Relaxed structures from a DFT study of the aqueous cleavage of the Si-O bond of Si(CH3)3-OSi(OH)3 (a cluster model of a silylated oxide or low-k film) by OH⁻; 3 further explicit waters

They can include metastable forms and fragments. Learned potentials proposed many of the starting structures.

The reactants' complex (3 C, 19 H, 8 O and 2 Si atoms, charge -1, singlet), relaxed in B3LYP-D4 in a continuum of water:
32
pbc="F F F"
C -2.883 1.419 1.303
Si -1.627 0.56 0.222
C -1.945 -1.281 0.195
C -1.677 1.246 -1.515
O -0.139 0.866 0.89
Si 1.468 0.574 0.641
O 2.151 1.958 0.042
O 1.694 -0.708 -0.28
O 2.169 0.467 2.136
O 1.546 -0.441 -2.852
O 1.201 -3.01 0.811
O 1.524 -1.964 3.299
O 1.602 2.272 -2.65
H -2.848 1.031 2.335
H -2.695 2.505 1.341
H -3.904 1.264 0.915
H -1.241 -1.796 -0.477
H -1.837 -1.716 1.203
H -2.969 -1.491 -0.158
H -1.439 2.323 -1.523
H -2.679 1.116 -1.957
H -0.95 0.731 -2.164
H 1.963 2.143 -0.909
H 2.36 -0.808 -3.227
H 1.977 -0.368 2.625
H 1.565 1.296 -2.831
H 1.37 -2.119 0.346
H 0.267 -3.205 0.646
H 2.271 -2.402 3.734
H 1.4 -2.45 2.442
H 1.62 -0.584 -1.846
H 0.685 2.573 -2.736

The products' complex (3 C, 19 H, 8 O and 2 Si atoms, charge -1, singlet), relaxed in B3LYP-D4 in a continuum of water:
32
pbc="F F F"
C 0.385 -1.107 -2.004
Si 1.467 0.183 -1.193
C 2.34 -0.565 0.283
C 2.707 0.884 -2.398
O -1.594 0.896 0.632
Si -1.373 0.23 2.058
O -1.031 -1.39 2.023
O -0.126 0.879 2.926
O -2.767 0.433 2.954
O 0.528 1.471 -0.69
O -3.087 -0.373 -1.084
O -2.514 -2.741 0.125
O 1.412 2.712 1.558
H 1 -1.94 -2.385
H -0.18 -0.684 -2.85
H -0.338 -1.523 -1.283
H 2.972 0.182 0.792
H 1.613 -0.953 1.014
H 2.988 -1.402 -0.03
H 3.315 1.673 -1.923
H 2.205 1.323 -3.276
H 3.394 0.098 -2.754
H -1.554 -1.926 1.38
H 0.425 1.566 2.477
H -2.81 -0.033 3.801
H -0.335 1.233 -0.19
H -4.002 -0.088 -0.95
H -2.537 0.16 -0.419
H -2.779 -1.936 -0.392
H -1.916 -3.228 -0.462
H 1.16 2.36 0.666
H 1.033 3.603 1.594

An intermediate (3 C, 19 H, 8 O and 2 Si atoms, charge -1, singlet), relaxed in B3LYP-D4 in a continuum of water:
32
pbc="F F F"
C -0.995 -1.743 -1.789
Si -0.228 -0.444 -0.653
C 0.253 1.193 -1.49
C 0.09 -0.947 1.151
O -1.884 0.261 -0.144
Si -2.376 1.365 0.893
O -1.285 2.532 1.265
O -2.856 0.732 2.35
O -3.721 2.163 0.338
O 1.377 2.222 1.846
O 1.571 -1.11 -1.036
O 3.043 0.544 0.426
O 1.928 -3.691 -0.553
H -0.848 -2.752 -1.365
H -0.501 -1.741 -2.776
H -2.074 -1.593 -1.943
H 0.929 1.034 -2.346
H 0.782 1.85 -0.781
H -0.633 1.741 -1.845
H -0.765 -1.549 1.5
H 0.141 -0.066 1.81
H 1.008 -1.532 1.304
H -0.336 2.319 1.44
H -3.373 -0.086 2.314
H -3.689 2.472 -0.579
H 1.78 3.096 1.739
H 1.779 -2.713 -0.734
H 1.806 -0.968 -1.964
H 1.957 1.609 1.326
H 3.554 -0.003 1.041
H 1.045 -4.084 -0.611
H 2.521 -0.11 -0.135
